Relaxed structures from a DFT study of these cases:
- a 2-atom Au cluster on Mo(110)
- a single Au adatom on Mo(110)
- a 3-atom Au cluster on Mo(110)
- a 4-atom Au cluster on Mo(110)
- a 5-atom Au cluster on Mo(110)
- a 6-atom Au cluster on Mo(110)

They can include metastable forms and reference structures, such as a clean host or a free molecule. Learned potentials proposed many of the starting structures, and made any amorphous part.

A slab (AuMo96), relaxed in r2SCAN+rVV10 with the first 48 atoms held:
97
Lattice="10.8887 -7.6995 0 7.2591 10.266 0 0 0 25.2" pbc="T T F"
Mo 7.259 -5.133 2
Mo 9.981 -5.133 2
Mo 3.63 -2.566 2
Mo 6.352 -2.566 2
Mo 9.074 -2.566 2
Mo 11.796 -2.566 2
Mo 0 0 2
Mo 2.722 0 2
Mo 5.444 0 2
Mo 8.166 0 2
Mo 10.889 0 2
Mo 13.611 0 2
Mo 1.815 2.566 2
Mo 4.537 2.566 2
Mo 7.259 2.566 2
Mo 9.981 2.566 2
Mo 12.704 2.566 2
Mo 15.426 2.566 2
Mo 3.63 5.133 2
Mo 6.352 5.133 2
Mo 9.074 5.133 2
Mo 11.796 5.133 2
Mo 5.444 7.7 2
Mo 8.166 7.7 2
Mo 9.074 -6.416 4.223
Mo 5.444 -3.85 4.223
Mo 8.166 -3.85 4.223
Mo 10.889 -3.85 4.223
Mo 1.815 -1.283 4.223
Mo 4.537 -1.283 4.223
Mo 7.259 -1.283 4.223
Mo 9.981 -1.283 4.223
Mo 12.704 -1.283 4.223
Mo 0.907 1.283 4.223
Mo 3.63 1.283 4.223
Mo 6.352 1.283 4.223
Mo 9.074 1.283 4.223
Mo 11.796 1.283 4.223
Mo 14.518 1.283 4.223
Mo 2.722 3.85 4.223
Mo 5.444 3.85 4.223
Mo 8.166 3.85 4.223
Mo 10.889 3.85 4.223
Mo 13.611 3.85 4.223
Mo 4.537 6.416 4.223
Mo 7.259 6.416 4.223
Mo 9.981 6.416 4.223
Mo 6.352 8.983 4.223
Mo 8.157 -0.016 6.428
Mo 11.808 5.147 6.428
Mo 7.263 -5.133 6.452
Mo 9.984 -5.135 6.454
Mo 3.628 -2.563 6.453
Mo 6.352 -2.567 6.452
Mo 9.075 -2.571 6.452
Mo 11.797 -2.563 6.454
Mo 2.72 0.002 6.454
Mo 5.441 0 6.453
Mo 10.89 0 6.457
Mo 13.602 0.006 6.461
Mo 1.816 2.567 6.451
Mo 4.539 2.569 6.453
Mo 7.257 2.567 6.458
Mo 9.981 2.566 6.462
Mo 12.704 2.565 6.458
Mo 15.423 2.564 6.454
Mo 3.631 5.135 6.457
Mo 6.359 5.128 6.457
Mo 9.073 5.134 6.458
Mo 5.443 7.697 6.457
Mo 8.165 7.696 6.453
Mo 7.259 10.264 6.451
Mo 10.9 -3.852 8.586
Mo 5.449 -3.841 8.574
Mo 8.166 -3.849 8.586
Mo 4.539 -1.284 8.587
Mo 7.253 -1.291 8.574
Mo 9.977 -1.288 8.589
Mo 12.695 -1.273 8.592
Mo 9.044 1.224 8.577
Mo 0.906 1.284 8.587
Mo 3.625 1.293 8.587
Mo 6.347 1.277 8.586
Mo 11.797 1.283 8.636
Mo 14.507 1.288 8.592
Mo 5.457 3.846 8.594
Mo 16.339 3.84 8.587
Mo 2.723 3.851 8.586
Mo 8.157 3.857 8.635
Mo 10.935 3.897 8.578
Mo 13.614 3.855 8.589
Mo 4.54 6.414 8.586
Mo 7.267 6.405 8.594
Mo 9.986 6.423 8.586
Mo 6.351 8.981 8.586
Mo 9.064 8.984 8.587
Au 9.855 2.656 10.677

A slab (AuMo96), relaxed in RPBE with the first 48 atoms held:
97
Lattice="10.9981 -7.7769 0 7.3321 10.3691 0 0 0 25.4533" pbc="T T F"
Mo 7.332 -5.185 2.02
Mo 10.081 -5.185 2.02
Mo 3.667 -2.592 2.02
Mo 6.416 -2.592 2.02
Mo 9.165 -2.592 2.02
Mo 11.915 -2.592 2.02
Mo 0 0 2.02
Mo 2.749 0 2.02
Mo 5.499 0 2.02
Mo 8.248 0 2.02
Mo 10.998 0 2.02
Mo 13.748 0 2.02
Mo 1.833 2.592 2.02
Mo 4.583 2.592 2.02
Mo 7.332 2.592 2.02
Mo 10.081 2.592 2.02
Mo 12.832 2.592 2.02
Mo 15.581 2.592 2.02
Mo 3.667 5.185 2.02
Mo 6.416 5.185 2.02
Mo 9.165 5.185 2.02
Mo 11.915 5.185 2.02
Mo 5.499 7.777 2.02
Mo 8.248 7.777 2.02
Mo 9.165 -6.481 4.265
Mo 5.499 -3.889 4.265
Mo 8.248 -3.889 4.265
Mo 10.998 -3.889 4.265
Mo 1.833 -1.296 4.265
Mo 4.583 -1.296 4.265
Mo 7.332 -1.296 4.265
Mo 10.081 -1.296 4.265
Mo 12.832 -1.296 4.265
Mo 0.916 1.296 4.265
Mo 3.667 1.296 4.265
Mo 6.416 1.296 4.265
Mo 9.165 1.296 4.265
Mo 11.915 1.296 4.265
Mo 14.664 1.296 4.265
Mo 2.749 3.889 4.265
Mo 5.499 3.889 4.265
Mo 8.248 3.889 4.265
Mo 10.998 3.889 4.265
Mo 13.748 3.889 4.265
Mo 4.583 6.48 4.265
Mo 7.332 6.48 4.265
Mo 10.081 6.48 4.265
Mo 6.416 9.073 4.265
Mo 7.336 -5.185 6.518
Mo 10.083 -5.186 6.52
Mo 3.665 -2.589 6.519
Mo 6.415 -2.592 6.518
Mo 9.166 -2.596 6.518
Mo 11.916 -2.589 6.519
Mo 2.748 0.001 6.521
Mo 5.496 0 6.519
Mo 8.24 -0.015 6.494
Mo 10.999 0 6.521
Mo 13.739 0.007 6.526
Mo 1.834 2.593 6.517
Mo 4.585 2.595 6.519
Mo 7.331 2.592 6.523
Mo 10.081 2.593 6.529
Mo 12.831 2.592 6.521
Mo 15.578 2.59 6.52
Mo 3.668 5.187 6.522
Mo 6.424 5.179 6.523
Mo 9.165 5.185 6.523
Mo 11.926 5.198 6.494
Mo 5.498 7.774 6.522
Mo 8.247 7.774 6.519
Mo 7.332 10.368 6.517
Mo 5.503 -3.881 8.653
Mo 8.246 -3.887 8.664
Mo 11.008 -3.892 8.664
Mo 4.586 -1.298 8.665
Mo 7.326 -1.303 8.653
Mo 10.077 -1.3 8.665
Mo 12.824 -1.289 8.671
Mo 9.149 1.248 8.662
Mo 0.915 1.297 8.665
Mo 3.662 1.304 8.665
Mo 6.411 1.29 8.662
Mo 11.919 1.292 8.707
Mo 14.655 1.3 8.671
Mo 2.75 3.89 8.665
Mo 5.511 3.884 8.672
Mo 8.234 3.898 8.714
Mo 11.037 3.919 8.662
Mo 13.749 3.894 8.665
Mo 16.503 3.881 8.664
Mo 4.585 6.479 8.664
Mo 7.34 6.471 8.672
Mo 10.085 6.487 8.662
Mo 6.414 9.072 8.665
Mo 9.157 9.074 8.665
Au 9.892 2.727 10.841

A slab (AuMo96), relaxed in PBEsol with the first 48 atoms held:
97
Lattice="10.8412 -7.6659 0 7.2275 10.2212 0 0 0 25.0901" pbc="T T F"
Mo 7.227 -5.111 1.991
Mo 9.938 -5.111 1.991
Mo 3.614 -2.555 1.991
Mo 6.324 -2.555 1.991
Mo 9.034 -2.555 1.991
Mo 11.745 -2.555 1.991
Mo 0 0 1.991
Mo 2.71 0 1.991
Mo 5.42 0 1.991
Mo 8.13 0 1.991
Mo 10.841 0 1.991
Mo 13.552 0 1.991
Mo 1.807 2.555 1.991
Mo 4.517 2.555 1.991
Mo 7.227 2.555 1.991
Mo 9.937 2.555 1.991
Mo 12.649 2.555 1.991
Mo 15.359 2.555 1.991
Mo 3.614 5.111 1.991
Mo 6.324 5.111 1.991
Mo 9.035 5.111 1.991
Mo 11.745 5.111 1.991
Mo 5.42 7.666 1.991
Mo 8.13 7.666 1.991
Mo 9.034 -6.388 4.205
Mo 5.42 -3.833 4.205
Mo 8.13 -3.833 4.205
Mo 10.841 -3.833 4.205
Mo 1.807 -1.277 4.205
Mo 4.517 -1.277 4.205
Mo 7.227 -1.278 4.205
Mo 9.938 -1.278 4.205
Mo 12.649 -1.277 4.205
Mo 0.903 1.277 4.205
Mo 3.614 1.277 4.205
Mo 6.324 1.277 4.205
Mo 9.034 1.277 4.205
Mo 11.745 1.277 4.205
Mo 14.455 1.277 4.205
Mo 2.71 3.833 4.205
Mo 5.42 3.833 4.205
Mo 8.13 3.833 4.205
Mo 10.841 3.833 4.205
Mo 13.552 3.833 4.205
Mo 4.517 6.388 4.205
Mo 7.227 6.388 4.205
Mo 9.938 6.388 4.205
Mo 6.324 8.944 4.205
Mo 7.232 -5.111 6.42
Mo 9.94 -5.112 6.421
Mo 3.612 -2.552 6.421
Mo 6.324 -2.555 6.419
Mo 9.036 -2.559 6.42
Mo 11.746 -2.552 6.422
Mo 2.708 0.002 6.422
Mo 5.417 0 6.421
Mo 8.122 -0.016 6.396
Mo 10.843 0 6.425
Mo 13.543 0.006 6.429
Mo 1.808 2.556 6.419
Mo 4.52 2.557 6.421
Mo 7.226 2.556 6.426
Mo 9.938 2.555 6.43
Mo 12.649 2.554 6.425
Mo 15.356 2.553 6.422
Mo 3.615 5.112 6.425
Mo 6.331 5.105 6.424
Mo 9.033 5.112 6.426
Mo 11.757 5.125 6.396
Mo 5.419 7.664 6.424
Mo 8.13 7.663 6.421
Mo 7.227 10.22 6.419
Mo 5.426 -3.825 8.529
Mo 8.131 -3.833 8.541
Mo 10.852 -3.835 8.542
Mo 4.519 -1.279 8.542
Mo 7.221 -1.285 8.529
Mo 9.934 -1.282 8.544
Mo 12.64 -1.268 8.547
Mo 9.005 1.219 8.533
Mo 0.902 1.278 8.542
Mo 3.609 1.287 8.542
Mo 6.319 1.271 8.541
Mo 14.443 1.282 8.547
Mo 2.711 3.834 8.541
Mo 5.434 3.829 8.549
Mo 13.555 3.838 8.544
Mo 16.268 3.823 8.542
Mo 10.887 3.881 8.533
Mo 4.521 6.386 8.542
Mo 7.236 6.377 8.549
Mo 9.942 6.395 8.541
Mo 6.323 8.942 8.541
Mo 9.024 8.945 8.542
Mo 11.745 1.277 8.591
Mo 8.121 3.84 8.591
Au 9.812 2.644 10.623

A slab (Au2Mo96), relaxed in r2SCAN+rVV10 with the first 48 atoms held:
98
Lattice="10.8887 -7.6995 0 7.2591 10.266 0 0 0 25.2" pbc="T T F"
Mo 7.259 -5.133 2
Mo 9.981 -5.133 2
Mo 3.63 -2.566 2
Mo 6.352 -2.566 2
Mo 9.074 -2.566 2
Mo 11.796 -2.566 2
Mo 0 0 2
Mo 2.722 0 2
Mo 5.444 0 2
Mo 8.166 0 2
Mo 10.889 0 2
Mo 13.611 0 2
Mo 1.815 2.566 2
Mo 4.537 2.566 2
Mo 7.259 2.566 2
Mo 9.981 2.566 2
Mo 12.704 2.566 2
Mo 15.426 2.566 2
Mo 3.63 5.133 2
Mo 6.352 5.133 2
Mo 9.074 5.133 2
Mo 11.796 5.133 2
Mo 5.444 7.7 2
Mo 8.166 7.7 2
Mo 9.074 -6.416 4.223
Mo 5.444 -3.85 4.223
Mo 8.166 -3.85 4.223
Mo 10.889 -3.85 4.223
Mo 1.815 -1.283 4.223
Mo 4.537 -1.283 4.223
Mo 7.259 -1.283 4.223
Mo 9.981 -1.283 4.223
Mo 12.704 -1.283 4.223
Mo 0.907 1.283 4.223
Mo 3.63 1.283 4.223
Mo 6.352 1.283 4.223
Mo 9.074 1.283 4.223
Mo 11.796 1.283 4.223
Mo 14.518 1.283 4.223
Mo 2.722 3.85 4.223
Mo 5.444 3.85 4.223
Mo 8.166 3.85 4.223
Mo 10.889 3.85 4.223
Mo 13.611 3.85 4.223
Mo 4.537 6.416 4.223
Mo 7.259 6.416 4.223
Mo 9.981 6.416 4.223
Mo 6.352 8.983 4.223
Mo 10.896 -7.684 6.443
Mo 12.71 -5.121 6.437
Mo 14.509 -2.577 6.437
Mo 8.166 0 6.45
Mo 16.321 -0.012 6.444
Mo 15.417 2.572 6.446
Mo 9.07 5.138 6.45
Mo 10.883 7.7 6.45
Mo 7.265 -5.139 6.459
Mo 9.981 -5.13 6.458
Mo 6.349 -2.568 6.454
Mo 9.072 -2.567 6.455
Mo 11.793 -2.564 6.451
Mo 2.725 0.001 6.462
Mo 5.445 -0.002 6.454
Mo 10.889 0.002 6.455
Mo 13.608 -0.001 6.458
Mo 4.538 2.565 6.454
Mo 7.261 2.567 6.454
Mo 9.982 2.569 6.454
Mo 12.711 2.562 6.46
Mo 6.351 5.13 6.462
Mo 11.795 5.134 6.459
Mo 8.171 7.696 6.458
Mo 17.189 1.32 8.543
Mo 9.072 -6.406 8.619
Mo 11.814 -6.362 8.602
Mo 10.895 -3.852 8.59
Mo 5.44 -3.846 8.585
Mo 8.161 -3.849 8.592
Mo 1.858 -1.288 8.62
Mo 4.531 -1.287 8.593
Mo 7.263 -1.285 8.587
Mo 9.964 -1.271 8.586
Mo 12.708 -1.289 8.59
Mo 15.381 -1.318 8.602
Mo 3.628 1.29 8.588
Mo 6.364 1.275 8.587
Mo 9.077 1.28 8.587
Mo 11.794 1.289 8.59
Mo 14.509 1.282 8.621
Mo 2.724 3.85 8.569
Mo 5.437 3.848 8.589
Mo 13.624 3.84 8.593
Mo 8.168 3.856 8.593
Mo 10.884 3.853 8.584
Mo 7.279 6.379 8.623
Mo 9.958 6.432 8.601
Au 5.778 7.551 10.704
Au 7.529 9.986 10.705

A slab (Au2Mo96), relaxed in r2SCAN+rVV10 with the first 48 atoms held:
98
Lattice="10.8887 -7.6995 0 7.2591 10.266 0 0 0 25.2" pbc="T T F"
Mo 7.259 -5.133 2
Mo 9.981 -5.133 2
Mo 3.63 -2.566 2
Mo 6.352 -2.566 2
Mo 9.074 -2.566 2
Mo 11.796 -2.566 2
Mo 0 0 2
Mo 2.722 0 2
Mo 5.444 0 2
Mo 8.166 0 2
Mo 10.889 0 2
Mo 13.611 0 2
Mo 1.815 2.566 2
Mo 4.537 2.566 2
Mo 7.259 2.566 2
Mo 9.981 2.566 2
Mo 12.704 2.566 2
Mo 15.426 2.566 2
Mo 3.63 5.133 2
Mo 6.352 5.133 2
Mo 9.074 5.133 2
Mo 11.796 5.133 2
Mo 5.444 7.7 2
Mo 8.166 7.7 2
Mo 9.074 -6.416 4.223
Mo 5.444 -3.85 4.223
Mo 8.166 -3.85 4.223
Mo 10.889 -3.85 4.223
Mo 1.815 -1.283 4.223
Mo 4.537 -1.283 4.223
Mo 7.259 -1.283 4.223
Mo 9.981 -1.283 4.223
Mo 12.704 -1.283 4.223
Mo 0.907 1.283 4.223
Mo 3.63 1.283 4.223
Mo 6.352 1.283 4.223
Mo 9.074 1.283 4.223
Mo 11.796 1.283 4.223
Mo 14.518 1.283 4.223
Mo 2.722 3.85 4.223
Mo 5.444 3.85 4.223
Mo 8.166 3.85 4.223
Mo 10.889 3.85 4.223
Mo 13.611 3.85 4.223
Mo 4.537 6.416 4.223
Mo 7.259 6.416 4.223
Mo 9.981 6.416 4.223
Mo 6.352 8.983 4.223
Mo 6.36 -2.572 6.446
Mo 0.006 -0.001 6.45
Mo 5.456 0.012 6.445
Mo 13.612 -0.001 6.449
Mo 1.818 2.562 6.45
Mo 7.268 2.576 6.437
Mo 9.068 5.121 6.437
Mo 10.881 7.684 6.445
Mo 7.253 -5.127 6.46
Mo 9.982 -5.134 6.46
Mo 9.066 -2.562 6.46
Mo 11.796 -2.569 6.454
Mo 14.515 -2.567 6.454
Mo 2.717 0.003 6.457
Mo 8.168 0 6.457
Mo 10.888 -0.002 6.456
Mo 16.333 0.003 6.454
Mo 4.538 2.57 6.461
Mo 9.985 2.564 6.451
Mo 12.705 2.567 6.456
Mo 15.428 2.567 6.454
Mo 6.351 5.134 6.454
Mo 11.796 5.131 6.457
Mo 8.164 7.698 6.461
Mo 4.588 -1.319 8.544
Mo 9.078 -6.42 8.584
Mo 10.894 -3.852 8.583
Mo 8.153 -3.84 8.594
Mo 7.268 -1.282 8.619
Mo 9.984 -1.288 8.592
Mo 12.7 -1.28 8.587
Mo 15.415 -1.276 8.588
Mo 0.931 1.267 8.602
Mo 3.608 1.321 8.619
Mo 6.398 1.319 8.603
Mo 9.068 1.288 8.589
Mo 11.813 1.272 8.585
Mo 14.514 1.285 8.587
Mo 2.723 3.842 8.594
Mo 8.168 3.849 8.57
Mo 13.617 3.849 8.591
Mo 5.449 3.851 8.587
Mo 10.882 3.853 8.59
Mo 7.259 6.411 8.587
Mo 9.963 6.36 8.603
Mo 12.705 6.407 8.619
Mo 6.359 8.984 8.594
Mo 9.031 8.99 8.62
Au 3.365 -2.297 10.704
Au 5.101 0.16 10.704

A slab (Au2Mo96), relaxed in r2SCAN+rVV10 with the first 48 atoms held:
98
Lattice="10.8887 -7.6995 0 7.2591 10.266 0 0 0 25.2" pbc="T T F"
Mo 7.259 -5.133 2
Mo 9.981 -5.133 2
Mo 3.63 -2.566 2
Mo 6.352 -2.566 2
Mo 9.074 -2.566 2
Mo 11.796 -2.566 2
Mo 0 0 2
Mo 2.722 0 2
Mo 5.444 0 2
Mo 8.166 0 2
Mo 10.889 0 2
Mo 13.611 0 2
Mo 1.815 2.566 2
Mo 4.537 2.566 2
Mo 7.259 2.566 2
Mo 9.981 2.566 2
Mo 12.704 2.566 2
Mo 15.426 2.566 2
Mo 3.63 5.133 2
Mo 6.352 5.133 2
Mo 9.074 5.133 2
Mo 11.796 5.133 2
Mo 5.444 7.7 2
Mo 8.166 7.7 2
Mo 9.074 -6.416 4.223
Mo 5.444 -3.85 4.223
Mo 8.166 -3.85 4.223
Mo 10.889 -3.85 4.223
Mo 1.815 -1.283 4.223
Mo 4.537 -1.283 4.223
Mo 7.259 -1.283 4.223
Mo 9.981 -1.283 4.223
Mo 12.704 -1.283 4.223
Mo 0.907 1.283 4.223
Mo 3.63 1.283 4.223
Mo 6.352 1.283 4.223
Mo 9.074 1.283 4.223
Mo 11.796 1.283 4.223
Mo 14.518 1.283 4.223
Mo 2.722 3.85 4.223
Mo 5.444 3.85 4.223
Mo 8.166 3.85 4.223
Mo 10.889 3.85 4.223
Mo 13.611 3.85 4.223
Mo 4.537 6.416 4.223
Mo 7.259 6.416 4.223
Mo 9.981 6.416 4.223
Mo 6.352 8.983 4.223
Mo 8.156 -0.015 6.43
Mo 11.806 5.147 6.43
Mo 7.262 -5.133 6.455
Mo 9.985 -5.135 6.454
Mo 3.628 -2.564 6.454
Mo 6.351 -2.567 6.453
Mo 9.075 -2.569 6.454
Mo 11.797 -2.562 6.456
Mo 2.719 0.002 6.453
Mo 5.441 -0.001 6.453
Mo 10.887 0.002 6.462
Mo 13.604 0.005 6.458
Mo 1.816 2.568 6.451
Mo 4.541 2.569 6.455
Mo 7.262 2.566 6.461
Mo 9.981 2.567 6.463
Mo 12.701 2.567 6.46
Mo 15.422 2.564 6.455
Mo 3.631 5.135 6.458
Mo 6.358 5.129 6.458
Mo 9.075 5.13 6.46
Mo 5.443 7.698 6.458
Mo 8.165 7.696 6.455
Mo 7.258 10.264 6.451
Mo 10.902 -3.855 8.585
Mo 5.45 -3.84 8.576
Mo 8.165 -3.849 8.588
Mo 4.536 -1.283 8.588
Mo 7.254 -1.289 8.576
Mo 9.973 -1.291 8.585
Mo 12.694 -1.274 8.589
Mo 9.031 1.224 8.591
Mo 0.908 1.282 8.59
Mo 3.622 1.294 8.585
Mo 6.348 1.274 8.586
Mo 11.79 1.284 8.629
Mo 14.506 1.288 8.589
Mo 2.723 3.85 8.586
Mo 5.458 3.844 8.589
Mo 8.175 3.837 8.629
Mo 16.343 3.84 8.585
Mo 10.931 3.911 8.591
Mo 13.617 3.859 8.583
Mo 4.536 6.415 8.585
Mo 7.268 6.404 8.589
Mo 9.987 6.422 8.582
Mo 6.351 8.982 8.586
Mo 9.062 8.987 8.585
Au 9.958 2.608 10.67
Au 10.418 2.672 13.137

A slab (Au2Mo96), relaxed in RPBE with the first 48 atoms held:
98
Lattice="10.9981 -7.7769 0 7.3321 10.3691 0 0 0 25.4533" pbc="T T F"
Mo 7.332 -5.185 2.02
Mo 10.081 -5.185 2.02
Mo 3.667 -2.592 2.02
Mo 6.416 -2.592 2.02
Mo 9.165 -2.592 2.02
Mo 11.915 -2.592 2.02
Mo 0 0 2.02
Mo 2.749 0 2.02
Mo 5.499 0 2.02
Mo 8.248 0 2.02
Mo 10.998 0 2.02
Mo 13.748 0 2.02
Mo 1.833 2.592 2.02
Mo 4.583 2.592 2.02
Mo 7.332 2.592 2.02
Mo 10.081 2.592 2.02
Mo 12.832 2.592 2.02
Mo 15.581 2.592 2.02
Mo 3.667 5.185 2.02
Mo 6.416 5.185 2.02
Mo 9.165 5.185 2.02
Mo 11.915 5.185 2.02
Mo 5.499 7.777 2.02
Mo 8.248 7.777 2.02
Mo 9.165 -6.481 4.265
Mo 5.499 -3.889 4.265
Mo 8.248 -3.889 4.265
Mo 10.998 -3.889 4.265
Mo 1.833 -1.296 4.265
Mo 4.583 -1.296 4.265
Mo 7.332 -1.296 4.265
Mo 10.081 -1.296 4.265
Mo 12.832 -1.296 4.265
Mo 0.916 1.296 4.265
Mo 3.667 1.296 4.265
Mo 6.416 1.296 4.265
Mo 9.165 1.296 4.265
Mo 11.915 1.296 4.265
Mo 14.664 1.296 4.265
Mo 2.749 3.889 4.265
Mo 5.499 3.889 4.265
Mo 8.248 3.889 4.265
Mo 10.998 3.889 4.265
Mo 13.748 3.889 4.265
Mo 4.583 6.48 4.265
Mo 7.332 6.48 4.265
Mo 10.081 6.48 4.265
Mo 6.416 9.073 4.265
Mo 7.326 -5.179 6.524
Mo 10.083 -5.185 6.523
Mo 6.419 -2.595 6.515
Mo 9.158 -2.589 6.524
Mo 11.914 -2.596 6.518
Mo 14.662 -2.593 6.519
Mo 0.006 -0.002 6.514
Mo 2.747 0.002 6.526
Mo 5.51 0.01 6.513
Mo 8.25 0.001 6.521
Mo 10.998 -0.002 6.52
Mo 13.749 -0.001 6.515
Mo 1.837 2.587 6.514
Mo 4.584 2.595 6.526
Mo 7.342 2.602 6.501
Mo 10.085 2.59 6.516
Mo 12.833 2.593 6.52
Mo 15.584 2.594 6.518
Mo 6.415 5.185 6.52
Mo 9.159 5.172 6.501
Mo 11.914 5.183 6.521
Mo 5.499 7.779 6.518
Mo 8.247 7.775 6.526
Mo 10.992 7.764 6.513
Mo 8.248 3.889 8.646
Mo 8.24 -3.882 8.669
Mo 11.005 -3.891 8.662
Mo 4.631 -1.33 8.657
Mo 7.341 -1.298 8.691
Mo 10.087 -1.3 8.667
Mo 12.829 -1.293 8.666
Mo 15.569 -1.288 8.665
Mo 0.936 1.282 8.677
Mo 3.644 1.336 8.697
Mo 6.459 1.322 8.682
Mo 9.16 1.3 8.666
Mo 11.929 1.286 8.662
Mo 14.661 1.297 8.666
Mo 2.75 3.884 8.67
Mo 5.507 3.89 8.663
Mo 10.993 3.892 8.666
Mo 13.753 3.885 8.667
Mo 16.502 3.883 8.662
Mo 10.072 6.431 8.681
Mo 7.333 6.473 8.663
Mo 12.836 6.473 8.691
Mo 6.419 9.074 8.67
Mo 9.12 9.081 8.697
Au 3.319 -2.318 10.861
Au 5.124 0.235 10.861

A slab (Au2Mo96), relaxed in PBEsol with the first 48 atoms held:
98
Lattice="10.8412 -7.6659 0 7.2275 10.2212 0 0 0 25.0901" pbc="T T F"
Mo 7.227 -5.111 1.991
Mo 9.938 -5.111 1.991
Mo 3.614 -2.555 1.991
Mo 6.324 -2.555 1.991
Mo 9.034 -2.555 1.991
Mo 11.745 -2.555 1.991
Mo 0 0 1.991
Mo 2.71 0 1.991
Mo 5.42 0 1.991
Mo 8.13 0 1.991
Mo 10.841 0 1.991
Mo 13.552 0 1.991
Mo 1.807 2.555 1.991
Mo 4.517 2.555 1.991
Mo 7.227 2.555 1.991
Mo 9.937 2.555 1.991
Mo 12.649 2.555 1.991
Mo 15.359 2.555 1.991
Mo 3.614 5.111 1.991
Mo 6.324 5.111 1.991
Mo 9.035 5.111 1.991
Mo 11.745 5.111 1.991
Mo 5.42 7.666 1.991
Mo 8.13 7.666 1.991
Mo 9.034 -6.388 4.205
Mo 5.42 -3.833 4.205
Mo 8.13 -3.833 4.205
Mo 10.841 -3.833 4.205
Mo 1.807 -1.277 4.205
Mo 4.517 -1.277 4.205
Mo 7.227 -1.278 4.205
Mo 9.938 -1.278 4.205
Mo 12.649 -1.277 4.205
Mo 0.903 1.277 4.205
Mo 3.614 1.277 4.205
Mo 6.324 1.277 4.205
Mo 9.034 1.277 4.205
Mo 11.745 1.277 4.205
Mo 14.455 1.277 4.205
Mo 2.71 3.833 4.205
Mo 5.42 3.833 4.205
Mo 8.13 3.833 4.205
Mo 10.841 3.833 4.205
Mo 13.552 3.833 4.205
Mo 4.517 6.388 4.205
Mo 7.227 6.388 4.205
Mo 9.938 6.388 4.205
Mo 6.324 8.944 4.205
Mo 7.221 -5.105 6.427
Mo 9.938 -5.111 6.427
Mo 6.331 -2.56 6.414
Mo 9.027 -2.552 6.427
Mo 11.744 -2.559 6.422
Mo 0.007 -0.001 6.418
Mo 2.707 0.003 6.426
Mo 5.433 0.013 6.409
Mo 8.133 0.001 6.426
Mo 10.841 -0.002 6.423
Mo 13.553 -0.001 6.418
Mo 1.81 2.549 6.418
Mo 4.518 2.559 6.43
Mo 7.237 2.565 6.404
Mo 9.941 2.553 6.42
Mo 12.65 2.557 6.423
Mo 15.362 2.557 6.422
Mo 3.612 5.109 6.421
Mo 6.323 5.111 6.423
Mo 9.028 5.099 6.404
Mo 11.744 5.109 6.426
Mo 5.421 7.668 6.421
Mo 8.128 7.664 6.43
Mo 10.833 7.651 6.408
Mo 9.04 -6.393 8.539
Mo 8.117 -3.823 8.546
Mo 10.847 -3.837 8.539
Mo 4.57 -1.315 8.493
Mo 9.94 -1.28 8.544
Mo 12.645 -1.276 8.542
Mo 15.348 -1.271 8.539
Mo 9.033 1.283 8.545
Mo 11.759 1.267 8.538
Mo 14.453 1.28 8.542
Mo 2.711 3.829 8.547
Mo 5.427 3.834 8.545
Mo 8.13 3.833 8.525
Mo 10.836 3.832 8.545
Mo 13.555 3.831 8.544
Mo 7.228 6.382 8.545
Mo 6.328 8.944 8.547
Mo 7.238 -1.273 8.576
Mo 0.924 1.263 8.554
Mo 3.596 1.315 8.578
Mo 6.367 1.31 8.557
Mo 9.922 6.337 8.557
Mo 12.647 6.377 8.576
Mo 8.993 8.948 8.578
Au 3.352 -2.265 10.646
Au 5.06 0.15 10.646
